Relaxed structures: P63/mmc Mg(0001) on F-43m Li2AgSb(110)

15 cells of Mg(0001) on 4 of Li2AgSb(110), with [11-20] along [1-10]; the film is strained by −1.2% and −3.2% in the plane and +1.1% along its normal. The learned potential PET-MAD placed the film on the substrate, for up to three pairs of terminations. DFT then relaxed up to 6 Å on each side of the interface, with the rest of the substrate held and the rest of the film rigid, and the same atoms of each slab alone.

The interface (Ag40Li80Mg75Sb40), relaxed in r2SCAN+rVV10:
235
Lattice="-9.3098 0 0 -4.6549 -13.166 0 0 0 48" pbc="T T F"
Li -11.635 -9.641 7.05
Li -6.981 -9.641 7.05
Sb -9.309 -8.227 6.953
Sb -4.654 -8.227 6.953
Li -6.981 -3.058 7.05
Li -2.326 -3.058 7.05
Sb -9.308 -1.644 6.953
Sb -4.654 -1.644 6.953
Li -9.307 -11.658 7.285
Li -4.652 -11.658 7.285
Li -9.307 -5.075 7.285
Li -4.652 -5.075 7.285
Ag -11.635 -6.805 7.383
Ag -6.98 -6.805 7.383
Ag -6.98 -0.222 7.383
Ag -2.325 -0.222 7.383
Sb -11.639 -11.469 9.371
Sb -6.984 -11.469 9.371
Ag -9.31 -9.798 9.38
Ag -4.655 -9.798 9.38
Li -9.306 -6.71 9.402
Li -4.651 -6.71 9.402
Sb -6.984 -4.886 9.371
Sb -2.329 -4.886 9.371
Ag -9.31 -3.215 9.38
Ag -4.655 -3.215 9.38
Li -9.306 -0.127 9.402
Li -4.651 -0.127 9.402
Li -11.637 -8.338 9.541
Li -6.982 -8.338 9.541
Li -6.982 -1.755 9.541
Li -2.327 -1.755 9.541
Li -9.31 -11.52 11.74
Li -4.655 -11.52 11.74
Li -11.637 -9.875 11.74
Li -6.982 -9.875 11.74
Sb -9.31 -8.229 11.74
Sb -4.655 -8.229 11.74
Ag -6.982 -6.583 11.74
Ag -2.327 -6.583 11.74
Li -9.31 -4.937 11.74
Li -4.655 -4.937 11.74
Li -6.982 -3.292 11.74
Li -2.327 -3.292 11.74
Sb -9.31 -1.646 11.74
Sb -4.655 -1.646 11.74
Ag -6.982 0 11.74
Ag -2.327 0 11.74
Sb -11.637 -11.52 14.068
Sb -6.982 -11.52 14.068
Ag -9.31 -9.875 14.068
Ag -4.655 -9.875 14.068
Li -11.637 -8.229 14.068
Li -6.982 -8.229 14.068
Li -9.31 -6.583 14.068
Li -4.655 -6.583 14.068
Sb -6.982 -4.937 14.068
Sb -2.327 -4.937 14.068
Ag -9.31 -3.292 14.068
Ag -4.655 -3.292 14.068
Li -6.982 -1.646 14.068
Li -2.327 -1.646 14.068
Li -4.655 0 14.068
Li 0 0 14.068
Li -9.31 -11.52 16.395
Li -4.655 -11.52 16.395
Li -11.637 -9.875 16.395
Li -6.982 -9.875 16.395
Sb -9.31 -8.229 16.395
Sb -4.655 -8.229 16.395
Ag -6.982 -6.583 16.395
Ag -2.327 -6.583 16.395
Li -9.31 -4.937 16.395
Li -4.655 -4.937 16.395
Li -6.982 -3.292 16.395
Li -2.327 -3.292 16.395
Sb -9.31 -1.646 16.395
Sb -4.655 -1.646 16.395
Ag -6.982 0 16.395
Ag -2.327 0 16.395
Sb -11.637 -11.52 18.723
Sb -6.982 -11.52 18.723
Ag -9.31 -9.875 18.723
Ag -4.655 -9.875 18.723
Li -11.637 -8.229 18.723
Li -6.982 -8.229 18.723
Li -9.31 -6.583 18.723
Li -4.655 -6.583 18.723
Sb -6.982 -4.937 18.723
Sb -2.327 -4.937 18.723
Ag -9.31 -3.292 18.723
Ag -4.655 -3.292 18.723
Li -6.982 -1.646 18.723
Li -2.327 -1.646 18.723
Li -4.655 0 18.723
Li 0 0 18.723
Li -9.31 -11.52 21.05
Li -4.655 -11.52 21.05
Li -11.637 -9.875 21.05
Li -6.982 -9.875 21.05
Sb -9.31 -8.229 21.05
Sb -4.655 -8.229 21.05
Ag -6.982 -6.583 21.05
Ag -2.327 -6.583 21.05
Li -9.31 -4.937 21.05
Li -4.655 -4.937 21.05
Li -6.982 -3.292 21.05
Li -2.327 -3.292 21.05
Sb -9.31 -1.646 21.05
Sb -4.655 -1.646 21.05
Ag -6.982 0 21.05
Ag -2.327 0 21.05
Sb -11.637 -11.52 23.378
Sb -6.982 -11.52 23.378
Ag -9.31 -9.875 23.378
Ag -4.655 -9.875 23.378
Li -11.637 -8.229 23.378
Li -6.982 -8.229 23.378
Li -9.31 -6.583 23.378
Li -4.655 -6.583 23.378
Sb -6.982 -4.937 23.378
Sb -2.327 -4.937 23.378
Ag -9.31 -3.292 23.378
Ag -4.655 -3.292 23.378
Li -6.982 -1.646 23.378
Li -2.327 -1.646 23.378
Li -4.655 0 23.378
Li 0 0 23.378
Li -2.337 -3.245 25.54
Li -6.993 -9.885 25.595
Ag -11.648 -6.655 25.559
Ag -6.997 -0.023 25.574
Sb -9.332 -8.271 25.715
Sb -4.668 -8.257 25.739
Ag -7.007 -6.621 25.653
Li -4.61 -4.917 25.714
Ag -7 -13.139 25.796
Li -4.653 -11.483 25.839
Li -11.657 -9.875 25.785
Li -9.369 -4.885 25.77
Li -6.987 -3.327 25.755
Sb -9.318 -1.661 25.755
Sb -4.672 -1.666 25.762
Li -9.349 -11.457 25.851
Sb -2.307 -4.878 27.73
Li -6.961 -8.367 27.901
Li -6.944 -1.422 27.886
Sb -11.663 -11.716 28.03
Li -11.697 -7.878 28.004
Li -9.315 -6.597 28.024
Li -4.676 -6.473 28.041
Sb -7.046 -5.085 28.039
Li -2.369 -2.067 28.006
Sb -7.026 -11.254 28.053
Li -4.409 -0.07 28.079
Li -0.282 -0.097 28.074
Ag -4.841 -3.306 28.198
Ag -4.441 -9.563 28.277
Ag -9.59 -9.512 28.27
Ag -9.116 -3.138 28.277
Mg -7.091 -12.864 30.542
Mg -11.753 -10.104 30.453
Mg -2.481 -4.975 30.555
Mg -8.717 -4.903 30.612
Mg -5.51 -4.911 30.641
Mg -7.13 -2.315 30.627
Mg -4.039 -2.221 30.633
Mg -13.257 -12.81 30.736
Mg -10.282 -12.821 30.672
Mg -8.605 -10.197 30.713
Mg -5.596 -10.179 30.689
Mg -10.161 -7.622 30.68
Mg -4.056 -7.633 30.677
Mg -7.116 -7.503 30.732
Mg -0.889 -2.225 30.673
Mg -10.231 -11.008 33.203
Mg -7.092 -11.038 33.242
Mg -3.984 -11.003 33.212
Mg -11.76 -8.396 33.235
Mg -10.21 -5.764 33.198
Mg -4.002 -5.773 33.218
Mg -7.11 -5.74 33.229
Mg -8.666 -3.124 33.242
Mg -5.548 -3.123 33.231
Mg -2.459 -3.145 33.181
Mg -7.104 -0.515 33.247
Mg -3.997 -0.484 33.227
Mg -0.899 -0.489 33.246
Mg -8.642 -8.399 33.298
Mg -5.564 -8.394 33.29
Mg -13.312 -12.815 35.849
Mg -10.209 -12.815 35.849
Mg -7.106 -12.815 35.849
Mg -11.761 -10.181 35.849
Mg -8.658 -10.181 35.849
Mg -5.554 -10.181 35.849
Mg -10.209 -7.548 35.849
Mg -7.106 -7.548 35.849
Mg -4.003 -7.548 35.849
Mg -8.658 -4.915 35.849
Mg -5.554 -4.915 35.849
Mg -2.451 -4.915 35.849
Mg -7.106 -2.282 35.849
Mg -4.003 -2.282 35.849
Mg -0.899 -2.282 35.849
Mg -10.209 -11.032 38.469
Mg -7.106 -11.032 38.469
Mg -4.003 -11.032 38.469
Mg -11.761 -8.399 38.469
Mg -8.658 -8.399 38.469
Mg -5.554 -8.399 38.469
Mg -10.209 -5.766 38.469
Mg -7.106 -5.766 38.469
Mg -4.003 -5.766 38.469
Mg -8.658 -3.133 38.469
Mg -5.554 -3.133 38.469
Mg -2.451 -3.133 38.469
Mg -7.106 -0.499 38.469
Mg -4.003 -0.499 38.469
Mg -0.899 -0.499 38.469
Mg -13.314 -12.815 41.113
Mg -10.21 -12.815 41.113
Mg -7.107 -12.815 41.113
Mg -11.762 -10.182 41.113
Mg -8.659 -10.182 41.113
Mg -5.556 -10.182 41.113
Mg -10.21 -7.549 41.113
Mg -7.107 -7.549 41.113
Mg -4.004 -7.549 41.113
Mg -8.659 -4.916 41.113
Mg -5.556 -4.916 41.113
Mg -2.452 -4.916 41.113
Mg -7.107 -2.282 41.113
Mg -4.004 -2.282 41.113
Mg -0.901 -2.282 41.113

The strained slab of P63/mmc Mg(0001) alone (Mg75), relaxed in r2SCAN+rVV10:
75
Lattice="-9.3098 0 0 -4.6549 -13.166 0 0 0 24" pbc="T T F"
Mg -10.233 -12.847 6.747
Mg -7.13 -12.846 6.741
Mg -11.785 -10.214 6.736
Mg -8.683 -10.213 6.748
Mg -5.578 -10.212 6.745
Mg -10.233 -7.578 6.749
Mg -7.13 -7.581 6.748
Mg -4.025 -7.578 6.748
Mg -8.68 -4.946 6.74
Mg -5.579 -4.947 6.742
Mg -2.474 -4.946 6.745
Mg -7.129 -2.313 6.744
Mg -4.025 -2.315 6.742
Mg -0.924 -2.315 6.744
Mg -13.337 -12.846 6.753
Mg -10.232 -11.048 9.385
Mg -7.128 -11.048 9.387
Mg -4.023 -11.047 9.384
Mg -11.783 -8.414 9.388
Mg -8.679 -8.415 9.391
Mg -5.576 -8.414 9.39
Mg -10.23 -5.781 9.387
Mg -7.127 -5.78 9.386
Mg -4.024 -5.781 9.388
Mg -8.68 -3.148 9.387
Mg -5.575 -3.148 9.387
Mg -2.473 -3.148 9.388
Mg -7.127 -0.516 9.391
Mg -4.023 -0.514 9.387
Mg -0.922 -0.514 9.388
Mg -13.333 -12.846 12.001
Mg -10.23 -12.846 12.001
Mg -7.127 -12.846 12.001
Mg -11.781 -10.213 12.001
Mg -8.678 -10.213 12.001
Mg -5.575 -10.213 12.001
Mg -10.23 -7.58 12.001
Mg -7.127 -7.58 12.001
Mg -4.023 -7.58 12.001
Mg -8.678 -4.946 12.001
Mg -5.575 -4.946 12.001
Mg -2.472 -4.946 12.001
Mg -7.127 -2.313 12.001
Mg -4.023 -2.313 12.001
Mg -0.92 -2.313 12.001
Mg -10.23 -11.063 14.621
Mg -7.127 -11.063 14.621
Mg -4.024 -11.063 14.621
Mg -11.782 -8.43 14.621
Mg -8.678 -8.43 14.621
Mg -5.575 -8.43 14.621
Mg -10.23 -5.797 14.621
Mg -7.127 -5.797 14.621
Mg -4.024 -5.797 14.621
Mg -8.678 -3.164 14.621
Mg -5.575 -3.164 14.621
Mg -2.472 -3.164 14.621
Mg -7.127 -0.531 14.621
Mg -4.024 -0.531 14.621
Mg -0.92 -0.531 14.621
Mg -13.334 -12.847 17.264
Mg -10.231 -12.847 17.264
Mg -7.128 -12.847 17.264
Mg -11.783 -10.213 17.264
Mg -8.68 -10.213 17.264
Mg -5.576 -10.213 17.264
Mg -10.231 -7.58 17.264
Mg -7.128 -7.58 17.264
Mg -4.025 -7.58 17.264
Mg -8.68 -4.947 17.264
Mg -5.576 -4.947 17.264
Mg -2.473 -4.947 17.264
Mg -7.128 -2.314 17.264
Mg -4.025 -2.314 17.264
Mg -0.921 -2.314 17.264
